Relaxed structures from a DFT study of gaseous OsF; name: osmium monofluoride

They can include metastable forms and fragments. An ion may have rearranged or come apart. Learned potentials proposed many of the starting structures.

The neutral form of OsF (1 F and 1 Os atoms, quartet), relaxed in ωB97X-D3(BJ):
2
pbc="F F F"
Os 0.506 0.746 0.136
F -0.506 -0.746 -0.136

The cation of OsF (1 F and 1 Os atoms, charge +1, quintet), relaxed in ωB97X-D3(BJ):
2
pbc="F F F"
Os 0.523 0.718 0.141
F -0.523 -0.718 -0.141

The anion of OsF (1 F and 1 Os atoms, charge -1, quintet), relaxed in ωB97X-D3(BJ):
2
pbc="F F F"
Os 0.563 0.815 0.162
F -0.563 -0.815 -0.162
